Relaxed structures: C2/c Cu6Sn5(001) on P-3m1 PtSe2(0001)

3 cells of Cu6Sn5(001) on 10 of PtSe2(0001), with [1-10] along [1-100]; the film is strained by +4.6% and −3.0% in the plane and −0.8% along its normal. The learned potential PET-MAD placed the film on the substrate, for up to three pairs of terminations. DFT then relaxed up to 6 Å on each side of the interface, with the rest of the substrate held and the rest of the film rigid, and the same atoms of each slab alone.

The strained slab of C2/c Cu6Sn5(001) alone (54 Cu and 45 Sn atoms), relaxed in r2SCAN+rVV10:
99
Lattice="0 6.461 0 -18.6514 0 0 0 0 26.88" pbc="T T F"
Sn -0.789 1.947 6.815
Sn -7.005 4.1 6.816
Sn -13.222 6.255 6.816
Cu -3.375 1.482 6.894
Cu -9.592 3.635 6.895
Cu -15.809 5.789 6.895
Cu -8.149 1.8 7.599
Cu -14.365 3.954 7.599
Cu -1.931 6.107 7.599
Cu -18.03 0.003 7.879
Sn -15.793 1.671 7.872
Cu -5.596 2.156 7.88
Sn -3.359 3.824 7.873
Cu -11.812 4.311 7.88
Sn -9.576 5.978 7.872
Cu -13.078 2.019 8.319
Cu -0.644 4.172 8.319
Cu -6.86 6.326 8.318
Sn -4.245 0.125 8.9
Sn -10.462 2.279 8.9
Sn -16.68 4.433 8.9
Cu -11.907 0.029 9.275
Cu -18.124 2.183 9.274
Cu -5.69 4.336 9.275
Sn -7.093 2.067 10.034
Sn -13.309 4.221 10.034
Sn -0.875 6.375 10.034
Cu -16.795 0.371 10.295
Cu -4.361 2.524 10.296
Cu -10.578 4.678 10.296
Sn -14.11 0.839 10.507
Sn -1.675 2.993 10.507
Sn -7.892 5.147 10.507
Cu -3.086 0.659 11.304
Cu -9.303 2.813 11.304
Cu -15.52 4.966 11.304
Sn -10.806 0.574 11.651
Sn -17.023 2.728 11.65
Sn -4.588 4.881 11.65
Cu -8.096 0.83 12.228
Cu -14.313 2.984 12.228
Cu -1.879 5.138 12.228
Cu -15.6 0.709 12.677
Sn -5.401 1.318 12.665
Cu -3.166 2.862 12.677
Sn -11.618 3.472 12.665
Cu -9.383 5.016 12.677
Sn -17.836 5.625 12.665
Cu -12.973 1.142 13.132
Cu -0.539 3.296 13.132
Cu -6.756 5.449 13.132
Sn -1.729 0.887 13.725
Sn -7.947 3.041 13.725
Sn -14.164 5.194 13.725
Cu -17.716 1.505 14.035
Cu -5.282 3.659 14.035
Cu -11.499 5.812 14.035
Sn -15.017 2.118 14.809
Sn -2.583 4.272 14.809
Sn -8.8 6.426 14.809
Cu -3.955 1.879 15.087
Cu -10.172 4.033 15.087
Cu -16.389 6.186 15.087
Sn -11.498 1.624 15.337
Sn -17.716 3.777 15.337
Sn -5.281 5.931 15.337
Cu -2.632 0.074 16.144
Cu -8.85 2.228 16.144
Cu -15.067 4.382 16.144
Sn -18.635 0.694 16.449
Sn -6.201 2.847 16.449
Sn -12.418 5.001 16.449
Cu -7.323 0.48 17.026
Cu -13.54 2.634 17.026
Cu -1.106 4.788 17.026
Sn -14.906 0.332 17.432
Cu -4.699 0.868 17.422
Sn -2.472 2.486 17.432
Cu -10.916 3.021 17.422
Sn -8.689 4.64 17.432
Cu -17.133 5.175 17.422
Cu -12.188 0.793 17.87
Cu -18.405 2.947 17.87
Cu -5.971 5.101 17.87
Sn -9.465 1.004 18.657
Sn -15.682 3.158 18.657
Sn -3.248 5.312 18.657
Cu -17.254 0.952 18.76
Cu -4.82 3.106 18.76
Cu -11.037 5.26 18.76
Cu -3.398 1.26 19.572
Cu -9.615 3.414 19.572
Cu -15.832 5.567 19.572
Sn -6.183 0.762 19.675
Sn -12.4 2.916 19.675
Sn -18.617 5.07 19.675
Sn -0.836 1.712 20.023
Sn -7.053 3.865 20.023
Sn -13.27 6.019 20.023

The interface (54 Cu, 30 Pt, 60 Se and 45 Sn atoms), relaxed in r2SCAN+rVV10:
189
Lattice="0 6.461 0 -18.6514 0 0 0 0 43.2" pbc="T T F"
Se -16.781 1.076 7.232
Se -13.051 1.076 7.232
Se -9.32 1.076 7.232
Se -5.59 1.076 7.232
Se -1.86 1.076 7.232
Se -18.646 4.306 7.232
Se -14.916 4.306 7.232
Se -11.185 4.306 7.232
Se -7.455 4.306 7.232
Se -3.725 4.306 7.232
Pt -16.781 3.23 8.536
Pt -13.051 3.23 8.536
Pt -9.32 3.23 8.536
Pt -5.59 3.23 8.536
Pt -1.86 3.23 8.536
Pt -18.646 6.46 8.536
Pt -14.916 6.46 8.536
Pt -11.186 6.46 8.536
Pt -7.455 6.46 8.536
Pt -3.725 6.46 8.536
Se -18.649 2.152 9.823
Se -14.918 2.152 9.823
Se -11.188 2.152 9.823
Se -7.458 2.152 9.823
Se -3.728 2.152 9.823
Se -16.784 5.383 9.823
Se -13.053 5.383 9.823
Se -9.323 5.383 9.823
Se -5.593 5.383 9.823
Se -1.863 5.383 9.823
Se -16.786 1.077 12.523
Se -13.056 1.077 12.523
Se -9.326 1.077 12.523
Se -5.595 1.077 12.523
Se -1.865 1.077 12.523
Se -14.921 4.307 12.523
Se -11.191 4.307 12.523
Se -7.461 4.307 12.523
Se -3.73 4.307 12.523
Se 0 4.307 12.523
Pt -14.921 0 13.825
Pt -11.191 0 13.825
Pt -7.461 0 13.825
Pt -3.73 0 13.825
Pt 0 0 13.825
Pt -16.786 3.231 13.825
Pt -13.056 3.231 13.825
Pt -9.326 3.231 13.825
Pt -5.595 3.231 13.825
Pt -1.865 3.231 13.825
Se -14.921 2.154 15.128
Se -11.191 2.154 15.128
Se -7.461 2.154 15.128
Se -3.73 2.154 15.128
Se 0 2.154 15.128
Se -16.786 5.384 15.128
Se -13.056 5.384 15.128
Se -9.326 5.384 15.128
Se -5.595 5.384 15.128
Se -1.865 5.384 15.128
Se -13.043 1.003 17.741
Se -16.731 1.07 17.741
Se -1.803 1.093 17.707
Se -18.6 4.326 17.72
Se -14.86 4.275 17.749
Se -11.172 4.257 17.75
Se -7.419 4.303 17.749
Se -3.72 4.329 17.741
Se -9.308 1.033 17.767
Se -5.594 1.097 17.789
Pt -18.605 0.01 19.023
Pt -3.67 0.023 19.022
Pt -16.741 3.235 19.027
Pt -13.015 3.162 19.039
Pt -9.3 3.188 19.027
Pt -1.827 3.267 19
Pt -14.894 6.416 19.049
Pt -5.584 3.25 19.084
Pt -11.197 6.41 19.053
Pt -7.441 6.45 19.081
Se -18.607 2.202 20.32
Se -3.675 2.176 20.309
Se -9.325 5.311 20.282
Se -1.816 5.416 20.339
Se -14.911 2.124 20.355
Se -11.184 2.085 20.409
Se -13.049 5.292 20.413
Se -16.781 5.407 20.432
Se -5.556 5.412 20.378
Se -7.455 2.171 20.461
Cu -15.404 0.32 22.125
Cu -2.984 2.527 22.472
Cu -9.057 4.763 22.49
Sn -12.768 0.916 22.861
Cu -7.734 2.782 23.007
Sn -0.439 3.025 22.994
Sn -6.538 5.151 22.991
Cu -14.08 5.025 23.243
Sn -9.334 0.695 23.337
Sn -3.091 4.928 23.322
Sn -15.491 2.687 23.412
Cu -1.704 0.731 23.451
Cu -12.849 3.144 24.247
Cu -6.635 0.965 24.282
Cu -0.351 5.324 24.283
Sn -16.36 5.99 24.442
Sn -10.189 3.762 24.488
Sn -4.029 1.608 24.593
Cu -11.301 1.39 25.122
Cu -17.483 3.553 25.099
Cu -5.097 5.648 25.15
Sn -12.635 5.516 25.492
Sn -0.181 1.182 25.611
Cu -8.701 1.804 25.623
Sn -6.456 3.301 25.561
Cu -14.902 4.025 25.624
Cu -2.486 6.081 25.628
Cu -16.156 1.717 26.048
Cu -3.736 3.845 26.081
Cu -9.981 6 26.051
Sn -13.492 1.961 26.58
Sn -1.049 4.08 26.587
Sn -7.313 6.228 26.601
Cu -2.531 1.834 26.919
Cu -8.773 3.987 26.905
Cu -14.948 6.181 26.908
Sn -10.249 1.698 27.72
Sn -16.451 3.881 27.71
Sn -4.032 6.015 27.716
Cu -7.481 2.15 27.966
Cu -13.699 4.304 27.966
Cu -1.264 6.457 27.966
Sn -17.155 0.459 28.242
Sn -4.721 2.613 28.242
Sn -10.938 4.767 28.242
Cu -6.211 0.328 29.015
Cu -12.428 2.482 29.015
Cu -18.645 4.635 29.015
Sn -13.922 0.232 29.337
Sn -1.488 2.385 29.337
Sn -7.705 4.539 29.337
Cu -11.208 0.519 29.922
Cu -17.425 2.673 29.922
Cu -4.99 4.827 29.922
Cu -0.06 0.398 30.371
Sn -8.513 1.007 30.359
Cu -6.277 2.551 30.371
Sn -14.73 3.161 30.359
Cu -12.494 4.705 30.371
Sn -2.296 5.315 30.359
Cu -16.085 0.831 30.826
Cu -3.651 2.985 30.826
Cu -9.868 5.138 30.826
Sn -4.79 0.577 31.419
Sn -11.007 2.73 31.419
Sn -17.224 4.884 31.419
Cu -2.18 1.186 31.734
Cu -8.398 3.34 31.734
Cu -14.615 5.494 31.734
Sn -18.124 1.755 32.538
Sn -5.689 3.909 32.538
Sn -11.907 6.062 32.538
Cu -7.024 1.577 32.74
Cu -13.241 3.731 32.74
Cu -0.806 5.884 32.74
Sn -14.567 1.344 32.965
Sn -2.133 3.498 32.965
Sn -8.35 5.652 32.965
Cu -11.9 1.934 33.764
Cu -18.118 4.088 33.764
Cu -5.683 6.242 33.764
Sn -3.013 0.385 34.243
Sn -9.23 2.538 34.243
Sn -15.447 4.692 34.243
Cu -10.408 0.189 34.681
Cu -16.625 2.343 34.681
Cu -4.191 4.496 34.681
Cu -7.76 0.567 35.075
Cu -13.977 2.721 35.075
Cu -1.543 4.875 35.075
Sn -5.525 2.098 35.176
Sn -11.742 4.251 35.176
Sn -17.959 6.405 35.176
Cu -15.261 0.505 35.406
Cu -2.827 2.659 35.406
Cu -9.044 4.813 35.406
Sn -12.726 0.592 36.034
Sn -0.292 2.746 36.034
Sn -6.509 4.899 36.034

The strained slab of C2/c Cu6Sn5(001) alone (54 Cu and 45 Sn atoms), relaxed in r2SCAN+rVV10:
99
Lattice="0 6.461 0 -18.6514 0 0 0 0 26.88" pbc="T T F"
Cu -15.089 0.509 6.693
Cu -2.659 2.658 6.69
Cu -8.868 4.817 6.694
Sn -12.545 0.787 7.012
Sn -0.116 2.939 7.01
Sn -6.325 5.091 7.011
Sn -9.31 0.729 7.364
Sn -15.526 2.884 7.363
Sn -3.089 5.033 7.364
Cu -1.614 0.722 7.557
Cu -7.829 2.876 7.558
Cu -14.047 5.032 7.558
Cu -6.601 0.925 8.399
Cu -12.817 3.081 8.398
Cu -0.383 5.234 8.398
Sn -3.984 1.613 8.612
Sn -10.199 3.769 8.61
Sn -16.417 5.922 8.611
Cu -11.267 1.367 9.298
Cu -17.484 3.519 9.296
Cu -5.05 5.673 9.299
Sn -0.185 1.189 9.701
Cu -8.683 1.771 9.741
Sn -6.402 3.341 9.703
Cu -14.901 3.925 9.74
Sn -12.619 5.496 9.703
Cu -2.466 6.078 9.741
Cu -16.132 1.676 10.139
Cu -3.695 3.828 10.137
Cu -9.914 5.983 10.138
Sn -13.478 1.912 10.724
Sn -1.043 4.066 10.724
Sn -7.261 6.219 10.725
Cu -2.521 1.821 11.039
Cu -8.739 3.975 11.039
Cu -14.956 6.129 11.039
Sn -10.222 1.691 11.832
Sn -16.439 3.844 11.831
Sn -4.005 5.997 11.832
Cu -7.444 2.148 12.088
Cu -13.661 4.301 12.088
Cu -1.227 6.455 12.088
Sn -17.118 0.457 12.364
Sn -4.683 2.611 12.364
Sn -10.9 4.764 12.364
Cu -6.174 0.326 13.138
Cu -12.391 2.479 13.138
Cu -18.608 4.633 13.138
Sn -13.885 0.229 13.46
Sn -1.451 2.383 13.46
Sn -7.668 4.537 13.46
Cu -11.17 0.517 14.045
Cu -17.388 2.671 14.045
Cu -4.953 4.824 14.045
Cu -0.023 0.395 14.494
Sn -8.476 1.005 14.482
Cu -6.24 2.549 14.494
Sn -14.693 3.158 14.482
Cu -12.457 4.703 14.494
Sn -2.259 5.312 14.482
Cu -16.048 0.829 14.949
Cu -3.613 2.982 14.949
Cu -9.831 5.136 14.949
Sn -4.753 0.574 15.542
Sn -10.97 2.728 15.542
Sn -17.187 4.881 15.542
Cu -2.143 1.184 15.857
Cu -8.36 3.338 15.857
Cu -14.577 5.491 15.857
Sn -18.087 1.752 16.661
Sn -5.652 3.906 16.661
Sn -11.869 6.06 16.661
Cu -6.986 1.574 16.863
Cu -13.204 3.728 16.863
Cu -0.769 5.882 16.863
Sn -14.53 1.342 17.088
Sn -2.095 3.495 17.088
Sn -8.312 5.649 17.088
Cu -11.863 1.932 17.886
Cu -18.081 4.086 17.886
Cu -5.646 6.239 17.886
Sn -2.975 0.382 18.366
Sn -9.193 2.536 18.366
Sn -15.41 4.69 18.366
Cu -10.371 0.186 18.804
Cu -16.588 2.34 18.804
Cu -4.153 4.494 18.804
Cu -7.723 0.565 19.198
Cu -13.94 2.719 19.198
Cu -1.506 4.872 19.198
Sn -5.488 2.095 19.299
Sn -11.705 4.249 19.299
Sn -17.922 6.403 19.299
Cu -15.224 0.503 19.529
Cu -2.79 2.656 19.529
Cu -9.007 4.81 19.529
Sn -12.689 0.59 20.157
Sn -0.255 2.743 20.157
Sn -6.472 4.897 20.157

The interface (54 Cu, 30 Pt, 60 Se and 45 Sn atoms), relaxed in r2SCAN+rVV10:
189
Lattice="0 6.461 0 -18.6514 0 0 0 0 43.2" pbc="T T F"
Se -16.781 1.076 7.306
Se -13.051 1.076 7.306
Se -9.32 1.076 7.306
Se -5.59 1.076 7.306
Se -1.86 1.076 7.306
Se -18.646 4.306 7.306
Se -14.916 4.306 7.306
Se -11.185 4.306 7.306
Se -7.455 4.306 7.306
Se -3.725 4.306 7.306
Pt -16.781 3.23 8.611
Pt -13.051 3.23 8.611
Pt -9.32 3.23 8.611
Pt -5.59 3.23 8.611
Pt -1.86 3.23 8.611
Pt -18.646 6.46 8.611
Pt -14.916 6.46 8.611
Pt -11.186 6.46 8.611
Pt -7.455 6.46 8.611
Pt -3.725 6.46 8.611
Se -18.649 2.152 9.898
Se -14.918 2.152 9.898
Se -11.188 2.152 9.898
Se -7.458 2.152 9.898
Se -3.728 2.152 9.898
Se -16.784 5.383 9.898
Se -13.053 5.383 9.898
Se -9.323 5.383 9.898
Se -5.593 5.383 9.898
Se -1.863 5.383 9.898
Se -16.786 1.077 12.598
Se -13.056 1.077 12.598
Se -9.326 1.077 12.598
Se -5.595 1.077 12.598
Se -1.865 1.077 12.598
Se -14.921 4.307 12.598
Se -11.191 4.307 12.598
Se -7.461 4.307 12.598
Se -3.73 4.307 12.598
Se 0 4.307 12.598
Pt -14.921 0 13.9
Pt -11.191 0 13.9
Pt -7.461 0 13.9
Pt -3.73 0 13.9
Pt 0 0 13.9
Pt -16.786 3.231 13.9
Pt -13.056 3.231 13.9
Pt -9.326 3.231 13.9
Pt -5.595 3.231 13.9
Pt -1.865 3.231 13.9
Se -14.921 2.154 15.203
Se -11.191 2.154 15.203
Se -7.461 2.154 15.203
Se -3.73 2.154 15.203
Se 0 2.154 15.203
Se -16.786 5.384 15.203
Se -13.056 5.384 15.203
Se -9.326 5.384 15.203
Se -5.595 5.384 15.203
Se -1.865 5.384 15.203
Se -16.789 1.118 17.812
Se -12.973 1.059 17.765
Se -5.544 1.064 17.847
Se -11.143 4.204 17.803
Se -14.854 4.309 17.754
Se -18.614 4.374 17.842
Se -9.276 1.015 17.851
Se -1.821 1.114 17.898
Se -7.442 4.251 17.861
Se -3.705 4.319 17.892
Pt -14.867 0.032 19.031
Pt -13.034 3.18 19.092
Pt -16.734 3.261 19.089
Pt -11.154 6.385 19.081
Pt -7.417 6.417 19.134
Pt -18.614 0.049 19.182
Pt -3.688 0.011 19.183
Pt -9.301 3.16 19.151
Pt -5.578 3.205 19.166
Pt -1.8 3.301 19.164
Se -13.046 5.361 20.341
Se -14.905 2.146 20.407
Se -16.686 5.428 20.36
Se -11.246 2.026 20.502
Se -7.438 2.093 20.452
Se -3.69 2.167 20.463
Se -18.575 2.311 20.548
Se -9.337 5.302 20.474
Se -5.575 5.374 20.515
Se -1.821 5.425 20.512
Sn -10.626 3.977 22.767
Cu -11.931 1.582 22.938
Sn -4.81 1.622 22.895
Cu -18.438 3.405 22.892
Cu -5.871 5.715 22.919
Sn -17.405 5.83 22.942
Sn -1.288 1.083 23.092
Sn -7.323 3.436 23.152
Sn -13.277 5.488 23.208
Cu -16.928 1.738 23.96
Sn -14.27 2.454 23.982
Cu -4.537 3.938 24.038
Sn -8.036 0.356 24.069
Sn -1.897 4.522 24.101
Cu -10.681 6.228 24.064
Cu -15.417 6.418 24.718
Cu -3.074 2.123 24.894
Cu -9.194 4.444 24.97
Cu -0.438 2.534 25.229
Cu -12.834 0.578 25.288
Sn -10.573 2.073 25.322
Sn -16.781 4.002 25.312
Cu -6.638 4.82 25.32
Sn -4.372 6.218 25.362
Cu -1.678 0.271 25.74
Cu -7.895 2.504 25.752
Cu -14.124 4.623 25.75
Sn -17.636 0.549 26.31
Sn -11.473 4.953 26.319
Sn -5.25 2.757 26.351
Cu -6.698 0.505 26.638
Cu -12.905 2.674 26.634
Cu -0.462 4.747 26.599
Sn -14.411 0.354 27.36
Sn -1.952 2.497 27.389
Sn -8.147 4.677 27.453
Cu -11.639 0.821 27.706
Cu -17.869 2.924 27.692
Cu -5.425 5.116 27.718
Sn -8.855 1.252 27.957
Sn -15.072 3.406 27.957
Sn -2.638 5.559 27.957
Cu -16.563 1.121 28.73
Cu -4.129 3.274 28.73
Cu -10.346 5.428 28.73
Sn -5.623 1.024 29.052
Sn -11.84 3.178 29.052
Sn -18.057 5.332 29.052
Cu -2.908 1.312 29.637
Cu -9.125 3.466 29.637
Cu -15.342 5.62 29.637
Cu -10.412 1.19 30.086
Sn -0.213 1.8 30.074
Cu -16.629 3.344 30.086
Sn -6.43 3.954 30.074
Cu -4.194 5.498 30.086
Sn -12.647 6.107 30.074
Cu -7.785 1.624 30.541
Cu -14.002 3.778 30.541
Cu -1.568 5.931 30.541
Sn -15.193 1.369 31.134
Sn -2.758 3.522 31.134
Sn -8.976 5.676 31.134
Cu -12.537 1.983 31.454
Cu -0.103 4.137 31.454
Cu -6.32 6.29 31.454
Sn -3.607 0.386 32.252
Sn -9.824 2.54 32.252
Sn -16.041 4.694 32.252
Cu -11.157 0.214 32.475
Cu -17.374 2.368 32.475
Cu -4.94 4.522 32.475
Sn -6.271 2.143 32.712
Sn -12.488 4.297 32.712
Sn -0.054 6.451 32.712
Cu -16.072 0.537 33.507
Cu -3.638 2.691 33.507
Cu -9.855 4.845 33.507
Sn -13.444 1.104 33.856
Sn -1.01 3.258 33.856
Sn -7.227 5.412 33.856
Cu -2.129 0.923 34.435
Cu -8.347 3.077 34.435
Cu -14.564 5.231 34.435
Cu -18.135 1.35 34.849
Cu -5.701 3.503 34.849
Cu -11.918 5.657 34.849
Sn -9.568 0.713 34.894
Sn -15.785 2.867 34.894
Sn -3.351 5.021 34.894
Cu -6.914 1.255 35.16
Cu -13.131 3.409 35.16
Cu -0.697 5.563 35.16
Cu -11.822 1.468 35.836
Cu -18.039 3.621 35.836
Cu -5.604 5.775 35.836
Sn -4.318 1.561 35.943
Sn -10.535 3.714 35.943
Sn -16.752 5.868 35.943

The strained slab of C2/c Cu6Sn5(001) alone (54 Cu and 45 Sn atoms), relaxed in r2SCAN+rVV10:
99
Lattice="0 6.461 0 -18.6514 0 0 0 0 26.88" pbc="T T F"
Sn -4.476 1.568 6.79
Sn -10.693 3.722 6.79
Sn -16.91 5.876 6.79
Sn -0.946 1.229 7.2
Sn -7.163 3.383 7.2
Sn -13.38 5.536 7.2
Cu -12.021 1.509 7.286
Cu -18.239 3.663 7.286
Cu -5.804 5.817 7.286
Cu -16.91 1.735 8.073
Cu -4.476 3.889 8.073
Cu -10.693 6.043 8.073
Sn -8.041 0.3 8.19
Sn -14.258 2.453 8.19
Sn -1.824 4.607 8.19
Cu -15.384 0.009 8.965
Cu -2.95 2.163 8.965
Cu -9.167 4.316 8.965
Cu -12.825 0.438 9.442
Sn -10.527 1.939 9.419
Cu -0.39 2.592 9.442
Sn -16.744 4.093 9.419
Cu -6.607 4.746 9.442
Sn -4.31 6.247 9.419
Cu -1.622 0.307 9.825
Cu -7.839 2.461 9.825
Cu -14.056 4.614 9.825
Sn -17.611 0.563 10.381
Sn -5.177 2.716 10.381
Sn -11.394 4.87 10.381
Cu -6.66 0.469 10.739
Cu -12.877 2.622 10.739
Cu -0.443 4.776 10.739
Sn -14.367 0.342 11.513
Sn -1.932 2.496 11.513
Sn -8.149 4.649 11.513
Cu -11.599 0.788 11.791
Cu -17.816 2.941 11.791
Cu -5.382 5.095 11.791
Sn -8.818 1.251 12.052
Sn -15.035 3.405 12.052
Sn -2.601 5.558 12.052
Cu -16.526 1.12 12.825
Cu -4.091 3.274 12.825
Cu -10.309 5.427 12.825
Sn -5.585 1.023 13.148
Sn -11.803 3.177 13.148
Sn -18.02 5.331 13.148
Cu -2.871 1.311 13.733
Cu -9.088 3.465 13.733
Cu -15.305 5.619 13.733
Cu -10.374 1.19 14.182
Sn -0.176 1.799 14.17
Cu -16.591 3.343 14.182
Sn -6.393 3.953 14.17
Cu -4.157 5.497 14.182
Sn -12.61 6.106 14.17
Cu -7.748 1.623 14.637
Cu -13.965 3.777 14.637
Cu -1.531 5.93 14.637
Sn -15.155 1.368 15.23
Sn -2.721 3.521 15.23
Sn -8.938 5.675 15.23
Cu -12.5 1.982 15.549
Cu -0.066 4.136 15.549
Cu -6.283 6.289 15.549
Sn -3.569 0.385 16.347
Sn -9.786 2.539 16.347
Sn -16.003 4.693 16.347
Cu -11.12 0.213 16.571
Cu -17.337 2.367 16.571
Cu -4.903 4.521 16.571
Sn -6.234 2.143 16.808
Sn -12.451 4.296 16.808
Sn -0.017 6.45 16.808
Cu -16.035 0.537 17.603
Cu -3.601 2.69 17.603
Cu -9.818 4.844 17.603
Sn -13.406 1.104 17.951
Sn -0.972 3.257 17.951
Sn -7.189 5.411 17.951
Cu -2.092 0.922 18.531
Cu -8.309 3.076 18.531
Cu -14.526 5.23 18.531
Cu -18.098 1.349 18.944
Cu -5.664 3.502 18.944
Cu -11.881 5.656 18.944
Sn -9.531 0.712 18.989
Sn -15.748 2.866 18.989
Sn -3.314 5.02 18.989
Cu -6.876 1.254 19.256
Cu -13.093 3.408 19.256
Cu -0.659 5.562 19.256
Cu -11.784 1.467 19.932
Cu -18.002 3.62 19.932
Cu -5.567 5.774 19.932
Sn -4.28 1.56 20.039
Sn -10.497 3.713 20.039
Sn -16.715 5.867 20.039
